Relaxed crystal structures

SrMgSi2 (Pnma), relaxed in r2SCAN:
{"group": "Pnma", "cell": {"a": 14.397, "b": 4.439, "c": 11.397}, "sites": [["Sr", "4c", 0.0621, 0.25, 0.2403], ["Sr", "4c", 0.3045, 0.25, 0.478], ["Mg", "4c", 0.0596, 0.25, 0.5583], ["Mg", "4c", 0.3109, 0.25, 0.1817], ["Si", "4c", 0.0317, 0.25, 0.9714], ["Si", "4c", 0.1067, 0.25, 0.7889], ["Si", "4c", 0.2765, 0.25, 0.7759], ["Si", "4c", 0.3679, 0.25, 0.9534]]}

MgGeAs2 (I-42d), relaxed in r2SCANh:
{"group": "I-42d", "cell": {"a": 5.951, "c": 11.059}, "sites": [["Mg", "4a", 0, 0, 0], ["Ge", "4b", 0, 0, 0.5], ["As", "8d", 0.2758, 0.25, 0.125]]}

MgGeSb2 (I-42d), relaxed in r2SCAN:
{"group": "I-42d", "cell": {"a": 6.432, "c": 12.159}, "sites": [["Mg", "4a", 0, 0, 0], ["Ge", "4b", 0, 0, 0.5], ["Sb", "8d", 0.2719, 0.25, 0.125]]}
